Relaxed structures: Ibam SiSe2(010) on I-42d CuGaSe2(101)

2 cells of SiSe2(010) on 2 of CuGaSe2(101), with [001] along [010]; the film is strained by +3.0% and −4.4% in the plane and +1.3% along its normal. The learned potential PET-MAD placed the film on the substrate, for up to three pairs of terminations. DFT then relaxed up to 6 Å on each side of the interface, with the rest of the substrate held and the rest of the film rigid, and the same atoms of each slab alone.

The interface (20 Cu, 20 Ga, 72 Se and 16 Si atoms), relaxed in r2SCAN+rVV10:
128
Lattice="5.5943 0 0 0 12.3769 0 0 0 57.6" pbc="T T F"
Se 4.212 5.305 7.186
Se 1.415 11.493 7.186
Se 1.314 2.914 8.197
Se 4.111 9.103 8.197
Ga 2.404 0.838 8.374
Ga 5.201 7.027 8.374
Ga 2.785 4.657 8.97
Ga 5.582 10.845 8.97
Se 4.281 0.423 9.749
Se 1.484 6.612 9.749
Cu 0.112 2.336 10.19
Cu 2.91 8.524 10.19
Se 4.198 4.105 10.887
Se 1.401 10.294 10.887
Cu 5.562 5.978 11.503
Cu 2.765 12.167 11.503
Se 1.393 1.666 12.121
Se 4.191 7.855 12.121
Ga 2.797 3.527 12.762
Ga 0 9.715 12.762
Se 1.377 5.39 13.386
Se 4.174 11.579 13.386
Ga 0 1.065 14.01
Ga 2.797 7.253 14.01
Se 4.196 2.938 14.653
Se 1.399 9.126 14.653
Cu 0 4.791 15.257
Cu 2.797 10.98 15.257
Se 1.42 0.466 15.881
Se 4.217 6.654 15.881
Cu 2.797 2.329 16.505
Cu 0 8.518 16.505
Se 1.399 4.183 17.109
Se 4.196 10.371 17.109
Ga 2.797 6.055 17.752
Ga 0 12.244 17.752
Se 4.174 1.73 18.376
Se 1.377 7.919 18.376
Ga 0 3.593 19
Ga 2.797 9.782 19
Se 4.196 5.466 19.643
Se 1.399 11.655 19.643
Cu 2.797 1.131 20.247
Cu 0 7.32 20.247
Se 1.42 2.994 20.871
Se 4.217 9.183 20.871
Cu 2.797 4.858 21.495
Cu 0 11.046 21.495
Se 4.196 0.523 22.099
Se 1.399 6.711 22.099
Ga 0 2.396 22.743
Ga 2.797 8.584 22.743
Se 4.174 4.259 23.366
Se 1.377 10.447 23.366
Ga 0 6.122 23.99
Ga 2.797 12.31 23.99
Se 1.399 1.806 24.633
Se 4.196 7.995 24.633
Cu 2.797 3.66 25.238
Cu 0 9.848 25.238
Se 1.42 5.523 25.861
Se 4.217 11.711 25.861
Cu 0.014 1.184 26.485
Cu 2.807 7.383 26.496
Se 4.203 3.031 27.069
Se 1.389 9.222 27.091
Ga 5.581 4.9 27.702
Ga 2.792 11.077 27.711
Se 1.419 0.603 28.333
Se 4.223 6.803 28.346
Ga 2.908 2.418 29.023
Ga 0.107 8.618 29.071
Se 1.461 4.337 29.54
Se 4.226 10.526 29.586
Cu 5.333 0.259 29.928
Cu 2.559 6.426 29.949
Cu 0.07 3.228 31.011
Se 3.924 1.744 31.059
Se 1.202 7.955 31.064
Cu 2.664 9.78 31.203
Se 1.432 11.811 32.127
Se 3.996 5.621 32.223
Se 1.17 3.13 33.225
Se 4.216 9.287 33.18
Si 2.574 4.853 33.818
Si 0.033 10.995 33.75
Si 2.846 11.022 33.791
Si 5.368 4.823 33.886
Se 4.258 0.269 34.49
Se 1.17 6.449 34.609
Se 1.431 10.299 35.393
Se 3.929 4.073 35.458
Se 2.757 0.069 38.208
Se 5.551 2.631 38.213
Se 2.757 6.257 38.208
Se 5.551 8.819 38.213
Si 1.357 1.349 39.452
Si 4.155 1.346 39.455
Si 1.357 7.537 39.452
Si 4.155 7.534 39.455
Se 5.555 0.066 40.697
Se 2.755 2.626 40.697
Se 5.555 6.255 40.697
Se 2.755 8.815 40.697
Se 5.554 3.163 43.093
Se 2.753 5.725 43.098
Se 5.554 9.351 43.093
Se 2.753 11.913 43.098
Si 1.358 4.44 44.34
Si 4.154 4.443 44.337
Si 1.358 10.629 44.34
Si 4.154 10.632 44.337
Se 2.758 3.161 45.581
Se 5.552 5.72 45.582
Se 2.758 9.349 45.581
Se 5.552 11.909 45.582
Se 2.755 0.057 47.977
Se 5.55 2.635 47.975
Se 2.755 6.245 47.977
Se 5.55 8.823 47.975
Si 1.354 1.346 49.21
Si 4.151 1.347 49.212
Si 1.354 7.535 49.21
Si 4.151 7.535 49.212
Se 5.551 0.063 50.448
Se 5.551 6.251 50.448
Se 2.751 2.626 50.452
Se 2.751 8.815 50.452

The strained slab of Ibam SiSe2(010) alone (32 Se and 16 Si atoms), relaxed in r2SCAN+rVV10:
48
Lattice="5.5943 0 0 0 12.3769 0 0 0 30.24" pbc="T T F"
Se 5.544 3.155 6.578
Se 2.744 5.719 6.561
Se 5.545 9.372 6.565
Se 2.743 11.935 6.574
Si 1.347 4.446 7.809
Si 4.145 4.447 7.806
Si 1.349 10.648 7.81
Si 4.145 10.649 7.805
Se 5.543 5.741 9.038
Se 2.751 9.354 9.037
Se 5.542 11.933 9.047
Se 2.749 3.163 9.05
Se 2.751 0.078 11.436
Se 5.545 2.64 11.441
Se 2.751 6.266 11.436
Se 5.545 8.828 11.441
Si 1.351 1.358 12.68
Si 4.149 1.355 12.683
Si 1.351 7.546 12.68
Si 4.149 7.543 12.683
Se 5.549 0.075 13.924
Se 2.749 2.635 13.925
Se 5.549 6.264 13.924
Se 2.749 8.824 13.925
Se 5.548 3.172 16.321
Se 2.748 5.734 16.326
Se 5.548 9.361 16.321
Se 2.748 11.922 16.326
Si 1.352 4.449 17.567
Si 4.148 4.452 17.565
Si 1.352 10.638 17.567
Si 4.148 10.641 17.565
Se 2.752 3.17 18.809
Se 5.546 5.729 18.81
Se 2.752 9.358 18.809
Se 5.546 11.918 18.81
Se 2.749 0.066 21.204
Se 5.544 2.644 21.203
Se 2.749 6.254 21.204
Se 5.544 8.833 21.203
Si 1.348 1.355 22.437
Si 4.145 1.356 22.44
Si 1.348 7.544 22.437
Si 4.145 7.545 22.44
Se 5.545 0.072 23.675
Se 2.745 2.635 23.679
Se 5.545 6.26 23.675
Se 2.745 8.824 23.679

The interface (20 Cu, 20 Ga, 72 Se and 16 Si atoms), relaxed in r2SCAN+rVV10:
128
Lattice="5.5943 0 0 0 12.3769 0 0 0 57.6" pbc="T T F"
Se 3.815 1.667 7.047
Se 1.018 7.855 7.047
Cu 5.514 0.382 7.737
Cu 2.717 6.571 7.737
Cu 5.272 2.949 8.332
Cu 2.475 9.137 8.332
Se 4.3 5.226 8.63
Se 1.503 11.415 8.63
Ga 2.882 1.01 9.138
Ga 0.085 7.199 9.138
Se 1.42 2.841 9.883
Se 4.217 9.029 9.883
Ga 2.802 4.752 10.48
Ga 0.004 10.941 10.48
Se 4.192 0.419 11.118
Se 1.395 6.607 11.118
Cu 5.589 2.265 11.722
Cu 2.792 8.454 11.722
Se 4.217 4.126 12.345
Se 1.42 10.314 12.345
Cu 0 5.989 12.969
Cu 2.797 12.177 12.969
Se 1.399 1.654 13.574
Se 4.196 7.842 13.574
Ga 2.797 3.527 14.217
Ga 0 9.715 14.217
Se 1.377 5.39 14.84
Se 4.174 11.579 14.84
Ga 0 1.065 15.464
Ga 2.797 7.253 15.464
Se 4.196 2.938 16.107
Se 1.399 9.126 16.107
Cu 0 4.791 16.712
Cu 2.797 10.98 16.712
Se 1.42 0.466 17.335
Se 4.217 6.654 17.335
Cu 2.797 2.329 17.959
Cu 0 8.518 17.959
Se 1.399 4.183 18.564
Se 4.196 10.371 18.564
Ga 2.797 6.055 19.207
Ga 0 12.244 19.207
Se 4.174 1.73 19.831
Se 1.377 7.919 19.831
Ga 0 3.593 20.454
Ga 2.797 9.782 20.454
Se 4.196 5.466 21.098
Se 1.399 11.655 21.098
Cu 2.797 1.131 21.702
Cu 0 7.32 21.702
Se 1.42 2.994 22.326
Se 4.217 9.183 22.326
Cu 2.797 4.858 22.95
Cu 0 11.046 22.95
Se 4.196 0.523 23.554
Se 1.399 6.711 23.554
Ga 0 2.396 24.197
Ga 2.797 8.584 24.197
Se 4.174 4.259 24.821
Se 1.377 10.447 24.821
Ga 0 6.122 25.445
Ga 2.797 12.31 25.445
Se 1.408 1.804 26.085
Se 4.202 7.996 26.086
Cu 2.806 3.661 26.718
Cu 0.001 9.855 26.709
Se 1.425 5.535 27.301
Se 4.203 11.716 27.32
Cu 0.092 1.117 27.977
Cu 2.866 7.344 27.972
Se 4.314 3.042 28.472
Se 1.464 9.238 28.503
Ga 0.014 5.019 29.211
Ga 2.791 11.182 29.229
Ga 2.442 2.618 29.835
Se 4.113 6.753 29.92
Se 1.306 0.566 29.952
Ga 5.284 8.794 30.016
Se 1.497 4.405 30.975
Se 4.156 10.55 31.067
Se 0.744 8.711 32.919
Se 5.07 2.525 33.139
Se 3.518 6.122 33.423
Se 2.305 0.005 33.513
Si 4.881 7.669 34.342
Si 2.125 7.609 34.374
Si 0.918 1.466 34.536
Si 3.71 1.421 34.581
Se 3.483 9.139 35.352
Se 2.321 2.888 35.624
Se 0.667 6.609 35.786
Se 5.152 0.322 35.948
Se 0.004 3.392 38.318
Se 2.797 5.954 38.323
Se 0.004 9.581 38.318
Se 2.797 12.142 38.323
Si 1.402 4.669 39.565
Si 4.198 4.672 39.562
Si 1.402 10.858 39.565
Si 4.198 10.861 39.562
Se 2.802 3.39 40.807
Se 0.002 5.949 40.807
Se 2.802 9.578 40.807
Se 0.002 12.138 40.807
Se 2.801 0.298 43.203
Se 0 2.86 43.208
Se 2.801 6.486 43.203
Se 0 9.048 43.208
Si 1.401 1.578 44.447
Si 4.199 1.575 44.45
Si 1.401 7.766 44.447
Si 4.199 7.763 44.45
Se 0.004 0.295 45.691
Se 2.799 2.855 45.692
Se 0.004 6.484 45.691
Se 2.799 9.043 45.692
Se 0.002 3.38 48.087
Se 2.796 5.958 48.086
Se 0.002 9.569 48.087
Se 2.796 12.147 48.086
Si 1.398 4.67 49.322
Si 4.195 4.67 49.32
Si 1.398 10.859 49.322
Si 4.195 10.858 49.32
Se 2.798 3.386 50.558
Se 5.592 5.95 50.562
Se 2.798 9.574 50.558
Se 5.592 12.138 50.562
